Relaxed structures from a DFT study of the bcc Mo(110) / about 10 Å of melt-quenched Ti2ON / bcc Mo(110) junction

They can include metastable forms and reference structures, such as a clean host or a free molecule. Learned potentials proposed many of the starting structures, and made any amorphous part.

The stack (Mo120N19O19Ti38, net moment 0.7 μB), relaxed in r2SCAN under constraints:
196
Lattice="8.9118 0 0 -4.4559 9.4524 0 0 0 44" pbc="T T F"
Mo 2.228 0 6.5
Mo 6.684 0 6.5
Mo 0 1.575 6.5
Mo 4.456 1.575 6.5
Mo 2.228 3.151 6.5
Mo 6.684 3.151 6.5
Mo 0 4.726 6.5
Mo 4.456 4.726 6.5
Mo -2.228 6.302 6.5
Mo 2.228 6.302 6.5
Mo 0 7.877 6.5
Mo 4.456 7.877 6.5
Mo 0 0 8.728
Mo 4.456 0 8.728
Mo 2.228 1.575 8.728
Mo 6.684 1.575 8.728
Mo 0 3.151 8.728
Mo 4.456 3.151 8.728
Mo -2.228 4.726 8.728
Mo 2.228 4.726 8.728
Mo 0 6.302 8.728
Mo 4.456 6.302 8.728
Mo -2.228 7.877 8.728
Mo 2.228 7.877 8.728
Mo 6.685 0.002 10.949
Mo 0.004 1.582 10.949
Mo 4.453 7.868 10.949
Mo 4.463 1.579 10.96
Mo 2.236 3.152 10.969
Mo 6.677 3.15 10.973
Mo -0.006 4.726 10.96
Mo 4.456 4.717 10.973
Mo -2.226 6.296 10.961
Mo 2.225 6.292 10.958
Mo -0.003 7.879 10.955
Mo -2.229 9.451 10.954
Mo 2.262 1.58 13.149
Mo 4.457 0.024 13.172
Mo 6.692 1.595 13.19
Mo 0.009 3.173 13.202
Mo 4.451 3.152 13.249
Mo 2.205 4.724 13.217
Mo 6.682 4.724 13.241
Mo -0.007 6.302 13.177
Mo 4.445 6.287 13.177
Mo -2.232 7.875 13.175
Mo 2.208 7.872 13.159
Mo 4.45 9.43 13.155
Mo 0.165 1.538 15.209
Mo 4.361 7.865 15.324
Mo 6.658 0.049 15.417
Mo 4.377 1.528 15.403
Mo -2.307 6.215 15.379
Mo 2.272 6.333 15.358
Mo 0.017 7.843 15.364
Mo -2.194 9.328 15.432
Mo 6.671 3.078 15.525
Mo 4.424 4.727 15.492
Mo 2.259 3.155 15.559
Mo -0.067 4.839 15.561
N 7.672 1.49 16.635
N 0.657 6.446 16.829
O -3.208 8.129 16.981
Ti 4.247 9.419 17.637
Ti 0.091 2.698 17.65
N 2.117 3.153 17.674
Ti -2.199 4.69 17.652
Ti 4.579 6.557 17.706
Ti 2.625 1.16 17.822
Ti -1.099 7.349 17.773
Ti 1.895 7.818 17.757
Ti 6.145 1.38 17.872
Ti 1.72 5.062 17.874
Ti 4.113 3.408 17.998
N 4.427 1.537 18.781
O -1.527 8.937 18.842
N 0.834 1.184 18.89
O 2.9 6.375 18.976
N 2.474 9.317 19.027
N -1.472 5.867 19.084
O 5.203 7.554 19.352
O 0.971 4.765 19.809
Ti 0.185 9.203 19.771
O 3.522 3.75 19.929
Ti 7.927 1.314 20.089
Ti -1.075 4.02 20.074
Ti 3.482 7.959 20.158
Ti 1.465 2.747 20.411
Ti -2.878 9.337 20.424
Ti -0.013 6.428 20.507
Ti 4.768 2.361 20.608
Ti -2.691 6.535 20.72
Ti 2.724 5.353 20.876
O 2.896 1.423 21.084
O -1.19 8.013 21.069
N 6.713 2.615 21.165
N 0.431 1.261 21.482
O 4.639 5.474 21.475
O 5.161 0.316 21.64
N -1.317 5.297 21.696
N -3.734 8.113 21.807
O 1.985 3.838 22.047
N 1.253 6.335 22.135
Ti 1.845 8.132 22.319
Ti 6.05 4.215 22.462
O 4.529 2.842 22.599
Ti -0.799 2.286 22.666
Ti 0.35 4.779 22.745
Ti -0.876 8.7 22.94
Ti 2.702 2.227 23.043
Ti 4.436 6.864 22.975
Ti 0.667 0.22 23.26
Ti 5.695 1.344 23.288
O 7.48 0.44 23.355
O 5.249 5.324 23.932
O -1.494 7.149 23.945
N 0.663 2.259 24.029
N 0.839 8.777 24.084
N 2.528 0.439 24.199
N 6.684 3.11 24.153
O 4.649 8.136 24.508
O 2.97 3.52 24.58
N 0.107 5.011 24.733
Ti -1.966 5.422 25.025
Ti 0.243 7.049 25.104
Ti 2.711 8.69 25.095
Ti 4.83 3.374 25.229
Ti 4.261 0.475 25.445
Ti -0.55 3.127 25.364
Ti -2.46 8.269 25.435
Ti 1.967 4.862 25.501
O 2.218 6.785 25.469
Ti 1.969 1.916 25.578
N 7.84 0.483 26.415
O 5.522 4.914 26.381
N -1.254 6.709 26.435
Mo 6.236 0.46 27.733
Mo -0.347 1.925 27.714
Mo 4.138 1.986 27.734
Mo 6.405 3.607 27.743
Mo -0.306 5.157 27.673
Mo 1.965 6.745 27.656
Mo -0.353 8.232 27.66
Mo 4.118 8.398 27.745
Mo 1.978 0.389 27.794
Mo 1.861 3.556 27.787
Mo 4.019 5.126 27.839
Mo -2.736 6.696 27.82
Mo 8.557 0.401 29.949
Mo -0.352 6.708 29.93
Mo 1.856 8.291 29.931
Mo 4.094 0.417 29.989
Mo 1.865 1.992 29.982
Mo 6.344 1.975 29.965
Mo -0.355 3.573 29.971
Mo 4.111 3.572 29.959
Mo 6.336 5.122 29.957
Mo 1.837 5.157 29.964
Mo 4.061 6.709 29.984
Mo -2.584 8.274 29.958
Mo 1.853 0.421 32.193
Mo 6.324 0.415 32.186
Mo -0.365 1.992 32.2
Mo 4.091 1.982 32.197
Mo 1.873 3.568 32.187
Mo 6.311 3.559 32.198
Mo -0.369 5.137 32.183
Mo 4.085 5.14 32.182
Mo -2.593 6.717 32.191
Mo 1.848 6.716 32.189
Mo -0.366 8.289 32.185
Mo 4.087 8.293 32.187
Mo 4.087 0.41 34.421
Mo 8.543 0.41 34.421
Mo 1.859 1.985 34.421
Mo 6.315 1.985 34.421
Mo -0.369 3.561 34.421
Mo 4.087 3.561 34.421
Mo 1.859 5.136 34.421
Mo 6.315 5.136 34.421
Mo -0.369 6.712 34.421
Mo 4.087 6.712 34.421
Mo -2.597 8.287 34.421
Mo 1.859 8.287 34.421
Mo 1.859 0.41 36.649
Mo 6.315 0.41 36.649
Mo -0.369 1.985 36.649
Mo 4.087 1.985 36.649
Mo 1.859 3.561 36.649
Mo 6.315 3.561 36.649
Mo -0.369 5.136 36.649
Mo 4.087 5.136 36.649
Mo -2.597 6.712 36.649
Mo 1.859 6.712 36.649
Mo -0.369 8.287 36.649
Mo 4.087 8.287 36.649

The stack (Mo120N19O19Ti38, net moment 0.9 μB), relaxed in r2SCAN under constraints:
196
Lattice="8.9118 0 0 -4.4559 9.4524 0 0 0 44" pbc="T T F"
Mo 2.228 0 6.5
Mo 6.684 0 6.5
Mo 0 1.575 6.5
Mo 4.456 1.575 6.5
Mo 2.228 3.151 6.5
Mo 6.684 3.151 6.5
Mo 0 4.726 6.5
Mo 4.456 4.726 6.5
Mo -2.228 6.302 6.5
Mo 2.228 6.302 6.5
Mo 0 7.877 6.5
Mo 4.456 7.877 6.5
Mo 0 0 8.728
Mo 4.456 0 8.728
Mo 2.228 1.575 8.728
Mo 6.684 1.575 8.728
Mo 0 3.151 8.728
Mo 4.456 3.151 8.728
Mo -2.228 4.726 8.728
Mo 2.228 4.726 8.728
Mo 0 6.302 8.728
Mo 4.456 6.302 8.728
Mo -2.228 7.877 8.728
Mo 2.228 7.877 8.728
Mo 2.226 0.006 10.951
Mo 6.675 0.003 10.955
Mo -0.006 1.578 10.958
Mo 4.458 1.577 10.964
Mo 2.229 3.158 10.97
Mo 6.686 3.152 10.967
Mo 0.003 4.725 10.968
Mo 4.459 4.723 10.956
Mo -2.231 6.298 10.958
Mo 2.229 6.301 10.954
Mo -0.002 7.871 10.956
Mo 4.447 7.871 10.95
Mo -2.253 7.874 13.139
Mo 4.434 0.013 13.152
Mo 8.901 0.014 13.158
Mo 2.225 1.576 13.199
Mo 6.686 1.586 13.214
Mo 0.009 3.162 13.215
Mo 4.463 3.166 13.209
Mo 2.253 4.73 13.21
Mo 6.683 4.71 13.185
Mo 0.031 6.293 13.174
Mo 4.428 6.297 13.19
Mo 2.216 7.875 13.18
Mo -2.214 6.341 15.325
Mo -0.071 7.849 15.301
Mo 4.465 7.833 15.294
Mo 2.224 0.053 15.355
Mo -0.01 1.499 15.382
Mo 4.407 1.59 15.368
Mo 0.043 4.68 15.383
Mo 4.503 4.743 15.429
Mo 2.161 9.411 15.368
Mo 6.758 3.142 15.474
Mo 2.238 3.213 15.477
Mo 2.222 6.33 15.59
O 1.147 0.701 17.21
O 4.606 1.587 17.332
Ti -1.924 5.023 17.53
Ti 3.946 9.153 17.538
O 1.967 9.27 17.512
Ti 4.514 6.33 17.73
N 2.363 6.506 17.697
Ti 0.836 7.768 17.717
Ti -2.157 8.122 17.707
Ti -0.148 2.683 17.809
O 6.63 3.04 17.789
Ti 4.663 3.505 17.83
Ti 1.984 4.477 17.898
Ti 2.792 1.554 18.045
Ti 5.936 1.271 18.709
O -0.383 4.531 18.746
O 8.039 1.123 18.929
N -2.591 6.487 18.859
O 3.838 4.879 18.983
N 1.531 2.824 19.166
O -2.154 9.364 19.346
N 4.18 2.084 19.686
Ti -0.793 6.208 19.731
Ti 2.64 6.57 19.704
O 0.818 7.315 19.728
Ti -0.389 8.894 20.274
Ti 2.983 3.818 20.437
Ti -3.265 7.735 20.388
O 5.992 0.249 20.484
Ti 0.004 3.612 20.56
Ti 1.961 1.42 20.745
Ti 7.945 0.877 20.852
N 7.266 2.681 21.313
Ti 5.256 1.952 21.383
N 2.747 5.631 21.416
N -0.601 5.303 21.514
N 3.826 8.359 21.577
N 1.49 3.242 21.821
O -2.221 8.979 21.787
N 5.804 6.308 21.926
O 4.588 3.68 21.971
O 0.097 8.147 22.118
Ti 6.545 4.306 22.275
Ti 1.955 8.655 22.424
Ti 3.931 6.613 22.529
Ti -1.376 6.88 22.535
Ti 1.223 5.33 22.688
Ti -3.762 9.388 22.899
Ti 3.615 0.201 23.11
O 5.416 0.995 23.103
Ti 3.041 2.987 23.064
Ti 0.329 2.517 23.324
N 2.229 7.149 23.665
O -0.281 5.981 23.979
N 2.072 1.303 24.096
N 6.816 3.884 24.109
N 1.963 4.343 24.169
O -1.937 7.992 24.234
O 4.468 5.904 24.425
O 4.292 8.666 24.45
O 4.259 3.041 24.595
Ti -0.584 4.425 25.235
Ti 2.359 8.578 25.239
Ti 5.383 1.566 25.267
Ti 2.637 5.845 25.278
N 0.294 9.155 25.289
Ti 5.38 4.46 25.42
Ti 0.211 0.874 25.525
N 0.387 2.812 25.519
Ti -0.353 7.236 25.472
N 7.178 1.05 25.605
Ti 2.448 2.917 25.603
Ti 5.325 7.361 25.562
Ti 2.812 0.066 25.657
N -2.283 5.911 26.337
N 1.437 7.187 26.404
Mo 7.183 1.21 27.644
Mo 0.528 9.014 27.64
Mo 0.457 2.835 27.663
Mo 0.644 5.887 27.746
Mo 5.011 2.78 27.799
Mo -1.681 4.431 27.781
Mo 2.81 4.352 27.824
Mo 4.964 5.907 27.839
Mo -1.699 7.448 27.789
Mo 2.925 7.483 27.802
Mo -3.862 9.07 27.821
Mo 2.759 1.242 27.868
Mo 0.524 1.194 29.985
Mo 5.023 1.172 29.962
Mo 7.24 2.742 30.003
Mo 2.757 2.758 30.007
Mo 0.544 4.319 30.015
Mo 5.019 4.328 30.017
Mo -1.656 5.889 30.027
Mo 2.771 5.908 30.009
Mo 0.558 7.484 29.973
Mo 5.047 7.486 30.026
Mo -1.65 9.068 30.026
Mo 2.766 9.056 29.97
Mo 2.778 1.181 32.218
Mo 7.232 1.185 32.218
Mo 0.55 2.759 32.229
Mo 5.004 2.753 32.228
Mo -1.674 4.329 32.23
Mo 2.787 4.332 32.231
Mo 0.557 5.906 32.231
Mo 5.01 5.91 32.226
Mo -1.661 7.484 32.232
Mo 2.782 7.488 32.216
Mo -3.909 9.066 32.226
Mo 0.562 9.06 32.225
Mo 0.553 1.182 34.457
Mo 5.009 1.182 34.457
Mo 2.781 2.757 34.457
Mo 7.237 2.757 34.457
Mo 0.553 4.333 34.457
Mo 5.009 4.333 34.457
Mo -1.675 5.908 34.457
Mo 2.781 5.908 34.457
Mo 0.553 7.484 34.457
Mo 5.009 7.484 34.457
Mo -1.675 9.059 34.457
Mo 2.781 9.059 34.457
Mo 2.781 1.182 36.685
Mo 7.237 1.182 36.685
Mo 0.553 2.757 36.685
Mo 5.009 2.757 36.685
Mo -1.675 4.333 36.685
Mo 2.781 4.333 36.685
Mo 0.553 5.908 36.685
Mo 5.009 5.908 36.685
Mo -1.675 7.484 36.685
Mo 2.781 7.484 36.685
Mo -3.903 9.059 36.685
Mo 0.553 9.059 36.685

One of the parted halves (Mo60N19O19Ti38), relaxed in r2SCAN with the first 24 atoms held:
136
Lattice="8.9118 0 0 -4.4559 9.4524 0 0 0 44" pbc="T T F"
Mo 2.228 0 6.5
Mo 6.684 0 6.5
Mo 0 1.575 6.5
Mo 4.456 1.575 6.5
Mo 2.228 3.151 6.5
Mo 6.684 3.151 6.5
Mo 0 4.726 6.5
Mo 4.456 4.726 6.5
Mo -2.228 6.302 6.5
Mo 2.228 6.302 6.5
Mo 0 7.877 6.5
Mo 4.456 7.877 6.5
Mo 0 0 8.728
Mo 4.456 0 8.728
Mo 2.228 1.575 8.728
Mo 6.684 1.575 8.728
Mo 0 3.151 8.728
Mo 4.456 3.151 8.728
Mo -2.228 4.726 8.728
Mo 2.228 4.726 8.728
Mo 0 6.302 8.728
Mo 4.456 6.302 8.728
Mo -2.228 7.877 8.728
Mo 2.228 7.877 8.728
Mo 4.458 1.575 10.943
Mo 2.23 3.154 10.948
Mo 2.236 0 10.96
Mo 6.677 0.003 10.955
Mo 0.011 1.581 10.953
Mo 6.684 3.157 10.958
Mo -0.005 4.731 10.958
Mo 4.452 4.728 10.968
Mo -2.24 6.303 10.958
Mo 2.235 6.306 10.97
Mo 0.004 7.876 10.972
Mo 4.457 7.879 10.955
Mo 6.674 1.579 13.15
Mo 0.013 0.001 13.159
Mo 2.291 1.572 13.177
Mo 0.019 3.157 13.162
Mo 4.453 3.155 13.195
Mo 2.219 4.718 13.174
Mo 6.669 4.73 13.197
Mo -0.024 6.298 13.173
Mo 4.464 6.327 13.241
Mo -2.237 7.862 13.209
Mo 2.262 7.884 13.199
Mo 0.013 9.439 13.202
Mo 0.031 1.56 15.247
Mo -2.307 9.386 15.326
Mo 6.802 0.02 15.363
Mo 2.253 3.129 15.438
Mo 6.722 3.249 15.379
Mo 0.07 4.755 15.437
Mo 4.335 4.8 15.411
Mo 2.133 6.353 15.36
Mo 4.571 1.537 15.46
Mo -2.143 6.263 15.513
Mo 0.047 7.928 15.454
Mo 4.437 7.885 15.642
N 5.893 4.712 16.721
N -0.805 9.414 16.705
N 3.455 6.276 16.922
Ti 7.621 1.76 17.549
O 2.6 3.214 17.58
Ti 2.336 1.256 17.719
Ti 4.81 3.193 17.737
Ti 1.658 4.822 17.733
Ti -1.328 4.58 17.85
Ti 5.194 0.245 17.867
Ti -1.372 7.778 17.937
Ti 5.094 6.168 18.076
Ti 2.608 7.581 18.281
O 0.482 1.685 18.506
O 7.057 0.167 18.653
O 4.112 1.607 18.841
N 6.608 2.97 18.813
O 0.295 4.15 18.971
O 4.414 4.629 19.13
N -1.885 6.05 19.096
N -2.304 9.1 19.074
Ti -4.249 9.338 19.249
O 1.871 6.005 19.256
N 4.222 7.409 19.678
Ti 6.61 1.305 20.328
Ti 6.137 4.385 20.253
Ti -0.016 5.723 20.282
Ti 3.269 0.751 20.397
Ti -2.587 7.428 20.441
Ti 0.196 2.807 20.485
Ti 3.481 5.736 20.546
N 8.536 0.762 20.979
O 2.016 1.994 21.282
Ti 0.589 8.39 21.281
N 7.198 2.965 21.444
N 4.984 0.979 21.518
Ti 3.574 8.208 21.51
O 4.361 4.095 21.61
O -1.835 5.696 21.634
N 0.833 4.461 21.684
N -1.481 8.737 21.756
Ti 1.252 0.223 22.275
Ti 2.559 3.562 22.443
Ti 5.455 2.593 22.519
N 3.437 6.535 22.57
Ti 5.247 5.711 22.691
Ti 7.87 1.52 22.801
Ti -0.889 4.251 22.877
Ti 1.449 6.039 22.943
Ti -1.189 7.118 22.939
N 0.749 8.023 23.247
O 3.91 9.072 23.332
Ti 4.103 0.319 23.378
O 3.802 2.453 23.751
O 6.027 4.174 23.923
N -2.946 7.124 23.929
O 6.173 1.314 23.962
O 2.027 0.731 24.079
N -0.142 2.792 24.065
N 2.353 4.627 24.134
N -0.269 5.755 24.229
Ti 4.022 7.158 24.517
Ti 4.144 4.261 24.893
Ti 2.726 9.307 24.96
Ti 6.967 2.706 25.182
Ti 0.737 4.127 25.183
Ti 0.297 7.553 25.153
Ti -2.395 8.536 25.205
Ti -2.178 5.674 25.279
Ti 0.478 1.404 25.459
O -0.478 9.352 25.537
Ti 3.207 1.768 25.554
O 2.162 7.573 25.589
O 4.607 8.891 25.732
O 4.77 5.746 25.851
N 1.693 2.635 26.23

One of the parted halves (Mo60N19O19Ti38, net moment 4.3 μB), relaxed in r2SCAN with the first 24 atoms held:
136
Lattice="8.9118 0 0 -4.4559 9.4524 0 0 0 44" pbc="T T F"
Mo 2.228 0 6.5
Mo 6.684 0 6.5
Mo 0 1.575 6.5
Mo 4.456 1.575 6.5
Mo 2.228 3.151 6.5
Mo 6.684 3.151 6.5
Mo 0 4.726 6.5
Mo 4.456 4.726 6.5
Mo -2.228 6.302 6.5
Mo 2.228 6.302 6.5
Mo 0 7.877 6.5
Mo 4.456 7.877 6.5
Mo 0 0 8.728
Mo 4.456 0 8.728
Mo 2.228 1.575 8.728
Mo 6.684 1.575 8.728
Mo 0 3.151 8.728
Mo 4.456 3.151 8.728
Mo -2.228 4.726 8.728
Mo 2.228 4.726 8.728
Mo 0 6.302 8.728
Mo 4.456 6.302 8.728
Mo -2.228 7.877 8.728
Mo 2.228 7.877 8.728
Mo 4.458 1.575 10.943
Mo 2.23 3.154 10.948
Mo 2.236 0 10.96
Mo 6.677 0.003 10.956
Mo 0.011 1.581 10.953
Mo 6.684 3.157 10.958
Mo -0.005 4.731 10.957
Mo 4.453 4.728 10.968
Mo -2.24 6.303 10.958
Mo 2.236 6.305 10.97
Mo 0.005 7.876 10.972
Mo 4.457 7.878 10.955
Mo 0.013 0.001 13.16
Mo 2.291 1.571 13.177
Mo 6.674 1.579 13.15
Mo 0.019 3.156 13.161
Mo 4.454 3.154 13.195
Mo 2.219 4.717 13.173
Mo 6.669 4.73 13.197
Mo -0.023 6.299 13.173
Mo 4.465 6.326 13.24
Mo -2.237 7.862 13.21
Mo 2.262 7.885 13.2
Mo 0.014 9.439 13.203
Mo 0.03 1.558 15.247
Mo -2.306 9.386 15.328
Mo 6.802 0.018 15.364
Mo 2.252 3.129 15.437
Mo 6.723 3.247 15.378
Mo 0.071 4.754 15.433
Mo 4.336 4.798 15.409
Mo 2.134 6.353 15.359
Mo 4.572 1.534 15.463
Mo -2.143 6.263 15.512
Mo 0.046 7.928 15.455
Mo 4.438 7.884 15.642
N 5.892 4.71 16.719
N -0.802 9.415 16.709
N 3.457 6.274 16.921
Ti 7.627 1.762 17.551
O 2.602 3.217 17.575
Ti 2.332 1.259 17.718
Ti 4.812 3.188 17.737
Ti 1.667 4.828 17.728
Ti -1.325 4.583 17.84
Ti 5.194 0.246 17.882
Ti -1.375 7.782 17.936
Ti 5.093 6.162 18.08
Ti 2.612 7.584 18.279
O 0.486 1.694 18.522
O 7.069 0.169 18.65
O 4.104 1.616 18.845
N 6.618 2.974 18.818
O 0.298 4.164 18.96
O 4.421 4.618 19.139
N -1.887 6.048 19.091
N -2.309 9.102 19.076
O 1.881 6.01 19.254
Ti -4.251 9.343 19.258
N 4.224 7.409 19.674
Ti 6.622 1.303 20.328
Ti 6.15 4.38 20.258
Ti -0.021 5.733 20.267
Ti 3.271 0.742 20.391
Ti -2.593 7.419 20.437
Ti 0.188 2.815 20.473
Ti 3.489 5.721 20.549
N 8.537 0.754 20.995
Ti 0.596 8.4 21.248
O 2.005 1.982 21.282
N 7.221 2.969 21.449
N 5.001 0.988 21.525
Ti 3.561 8.207 21.514
O 4.444 4.108 21.636
O -1.814 5.707 21.623
N 0.827 4.48 21.665
N -1.472 8.734 21.744
Ti 1.248 0.185 22.294
Ti 2.565 3.541 22.386
Ti 5.493 2.591 22.526
N 3.453 6.536 22.567
Ti 5.269 5.757 22.669
Ti 7.904 1.537 22.821
Ti -0.873 4.272 22.895
Ti 1.461 6.049 22.913
Ti -1.161 7.122 22.929
N 0.767 8.031 23.21
O 3.874 9.07 23.346
Ti 4.118 0.318 23.372
O 3.835 2.449 23.742
O 6.041 4.196 23.937
N -2.921 7.154 23.929
O 6.221 1.329 23.989
O 2.056 0.722 24.082
N -0.113 2.83 24.085
N 2.379 4.635 24.075
N -0.214 5.774 24.214
Ti 4.056 7.182 24.537
Ti 4.166 4.285 24.854
Ti 2.805 9.4 25.04
Ti 0.367 7.572 25.116
Ti 0.821 4.17 25.16
Ti -2.331 8.513 25.231
Ti 6.981 2.762 25.255
Ti -2.093 5.727 25.269
Ti 0.586 1.438 25.377
O -0.422 9.35 25.521
Ti 3.316 1.781 25.558
O 2.219 7.624 25.563
O 4.666 8.938 25.737
O 4.677 5.78 25.814
N 1.793 2.689 26.176

One of the parted halves (Mo60), relaxed in r2SCAN with the first 24 atoms held:
60
Lattice="8.9118 0 0 -4.4559 9.4524 0 0 0 44" pbc="T T F"
Mo 0.14 1.098 34.325
Mo 4.596 1.098 34.325
Mo 2.368 2.674 34.325
Mo 6.824 2.674 34.325
Mo 0.14 4.249 34.325
Mo 4.596 4.249 34.325
Mo -2.087 5.824 34.325
Mo 2.368 5.824 34.325
Mo 0.14 7.4 34.325
Mo 4.596 7.4 34.325
Mo -2.087 8.975 34.325
Mo 2.368 8.975 34.325
Mo 2.368 1.098 36.553
Mo 6.824 1.098 36.553
Mo 0.14 2.674 36.553
Mo 4.596 2.674 36.553
Mo 2.368 4.249 36.553
Mo 6.824 4.249 36.553
Mo 0.14 5.824 36.553
Mo 4.596 5.824 36.553
Mo -2.087 7.4 36.553
Mo 2.368 7.4 36.553
Mo 0.14 8.975 36.553
Mo 4.596 8.975 36.553
Mo 2.365 1.1 27.73
Mo 6.823 1.1 27.73
Mo 0.136 2.676 27.729
Mo 4.594 2.676 27.73
Mo 2.365 4.249 27.73
Mo 6.821 4.251 27.73
Mo 0.138 5.825 27.729
Mo 4.593 5.827 27.73
Mo -2.089 7.4 27.73
Mo 2.364 7.401 27.73
Mo 0.137 8.978 27.729
Mo 4.593 8.977 27.73
Mo 0.138 1.099 29.854
Mo 4.594 1.099 29.854
Mo 2.366 2.674 29.853
Mo 6.822 2.675 29.854
Mo 0.138 4.25 29.854
Mo 4.594 4.25 29.854
Mo -2.089 5.826 29.853
Mo 2.366 5.826 29.854
Mo 0.138 7.401 29.854
Mo 4.594 7.401 29.853
Mo -2.09 8.976 29.854
Mo 2.366 8.976 29.854
Mo 2.368 1.097 32.094
Mo 6.823 1.097 32.094
Mo 0.14 2.675 32.094
Mo 4.595 2.675 32.094
Mo 2.367 4.248 32.094
Mo 6.824 4.248 32.094
Mo 0.139 5.826 32.094
Mo 4.596 5.826 32.094
Mo -2.089 7.399 32.094
Mo 2.368 7.399 32.094
Mo 0.14 8.977 32.094
Mo 4.595 8.977 32.094

One of the parted halves (Mo60N6O3Ti11), relaxed in r2SCAN with the first 24 atoms held:
80
Lattice="8.9118 0 0 -4.4559 9.4524 0 0 0 44" pbc="T T F"
Mo 2.228 0 6.5
Mo 6.684 0 6.5
Mo 0 1.575 6.5
Mo 4.456 1.575 6.5
Mo 2.228 3.151 6.5
Mo 6.684 3.151 6.5
Mo 0 4.726 6.5
Mo 4.456 4.726 6.5
Mo -2.228 6.302 6.5
Mo 2.228 6.302 6.5
Mo 0 7.877 6.5
Mo 4.456 7.877 6.5
Mo 0 0 8.728
Mo 4.456 0 8.728
Mo 2.228 1.575 8.728
Mo 6.684 1.575 8.728
Mo 0 3.151 8.728
Mo 4.456 3.151 8.728
Mo -2.228 4.726 8.728
Mo 2.228 4.726 8.728
Mo 0 6.302 8.728
Mo 4.456 6.302 8.728
Mo -2.228 7.877 8.728
Mo 2.228 7.877 8.728
Mo -0.004 4.726 10.947
Mo 6.683 0.012 10.952
Mo 0.002 1.575 10.96
Mo 4.46 1.577 10.962
Mo 2.233 3.148 10.965
Mo 6.678 3.155 10.971
Mo 4.45 4.721 10.97
Mo -2.224 6.303 10.959
Mo 2.222 6.301 10.954
Mo -0.009 7.882 10.964
Mo 4.455 7.871 10.952
Mo -2.227 9.45 10.956
Mo 4.447 0.016 13.199
Mo 2.251 1.562 13.162
Mo 6.686 1.581 13.203
Mo 4.462 3.142 13.226
Mo -0.003 3.168 13.189
Mo 2.195 4.712 13.184
Mo 6.682 4.718 13.208
Mo -0.022 6.321 13.182
Mo 4.461 6.283 13.16
Mo -2.253 7.869 13.195
Mo 2.212 7.888 13.151
Mo 4.452 9.433 13.17
Mo 0.143 1.549 15.249
Mo 2.296 6.357 15.25
Mo 6.666 0.054 15.419
Mo 4.397 1.518 15.433
Mo 4.418 4.743 15.415
Mo -2.336 6.28 15.425
Mo -0.064 7.817 15.394
Mo 4.412 7.896 15.405
Mo 6.691 3.129 15.533
Mo 2.25 3.15 15.481
Mo -0.055 4.822 15.501
Mo -2.222 9.402 15.48
N 7.695 1.503 16.714
N 0.694 6.421 16.705
Ti -2.145 4.762 17.48
Ti 1.83 5.067 17.604
Ti 1.811 7.844 17.59
Ti 0.24 2.682 17.659
N 2.223 3.145 17.65
Ti 4.249 3.37 17.68
Ti 4.338 6.422 17.707
Ti 6.111 1.498 17.801
Ti -2.133 7.854 17.761
Ti 4.134 9.413 17.943
Ti 2.637 1.219 18.054
N 0.833 1.185 18.729
O 2.654 6.389 18.669
O 5.148 7.815 18.688
N 2.077 9.329 18.926
N 4.453 1.819 18.973
O -1.014 8.752 19.012
Ti 4.863 0.203 19.741

One of the parted halves (Mo60N6O3Ti11, net moment 3.5 μB), relaxed in r2SCAN with the first 24 atoms held:
80
Lattice="8.9118 0 0 -4.4559 9.4524 0 0 0 44" pbc="T T F"
Mo 2.228 0 6.5
Mo 6.684 0 6.5
Mo 0 1.575 6.5
Mo 4.456 1.575 6.5
Mo 2.228 3.151 6.5
Mo 6.684 3.151 6.5
Mo 0 4.726 6.5
Mo 4.456 4.726 6.5
Mo -2.228 6.302 6.5
Mo 2.228 6.302 6.5
Mo 0 7.877 6.5
Mo 4.456 7.877 6.5
Mo 0 0 8.728
Mo 4.456 0 8.728
Mo 2.228 1.575 8.728
Mo 6.684 1.575 8.728
Mo 0 3.151 8.728
Mo 4.456 3.151 8.728
Mo -2.228 4.726 8.728
Mo 2.228 4.726 8.728
Mo 0 6.302 8.728
Mo 4.456 6.302 8.728
Mo -2.228 7.877 8.728
Mo 2.228 7.877 8.728
Mo -0.005 4.726 10.948
Mo 6.683 0.01 10.952
Mo 0.002 1.574 10.959
Mo 4.46 1.577 10.962
Mo 2.233 3.147 10.966
Mo 6.677 3.155 10.971
Mo 4.45 4.721 10.97
Mo -2.225 6.303 10.96
Mo 2.221 6.3 10.954
Mo -0.011 7.882 10.963
Mo 4.455 7.87 10.951
Mo -2.228 9.45 10.957
Mo 4.444 0.015 13.197
Mo 2.248 1.563 13.16
Mo 6.684 1.581 13.2
Mo 4.463 3.144 13.227
Mo -0.007 3.169 13.188
Mo 2.195 4.712 13.185
Mo 6.68 4.721 13.212
Mo -0.024 6.32 13.185
Mo 4.46 6.284 13.163
Mo -2.253 7.872 13.193
Mo 2.211 7.887 13.15
Mo 4.452 9.433 13.169
Mo 0.138 1.548 15.243
Mo 2.291 6.356 15.249
Mo 6.667 0.052 15.411
Mo 4.393 1.522 15.427
Mo 4.425 4.749 15.415
Mo -2.338 6.279 15.428
Mo -0.069 7.816 15.395
Mo 4.414 7.894 15.407
Mo 6.693 3.125 15.547
Mo 2.245 3.15 15.48
Mo -0.058 4.82 15.495
Mo -2.226 9.404 15.488
N 7.696 1.5 16.718
N 0.689 6.423 16.707
N 2.219 3.148 17.645
Ti -2.114 4.732 17.564
Ti 1.83 5.07 17.6
Ti 1.825 7.846 17.585
Ti 0.236 2.695 17.662
Ti 4.241 3.376 17.668
Ti 4.331 6.428 17.709
Ti 6.09 1.473 17.777
Ti -2.119 7.85 17.772
Ti 4.137 9.418 17.959
Ti 2.633 1.223 18.075
N 0.819 1.199 18.742
O 2.659 6.395 18.663
O 5.155 7.814 18.682
N 2.098 9.331 18.891
N 4.457 1.846 18.958
O -1.08 8.808 19.028
Ti 4.853 0.207 19.753
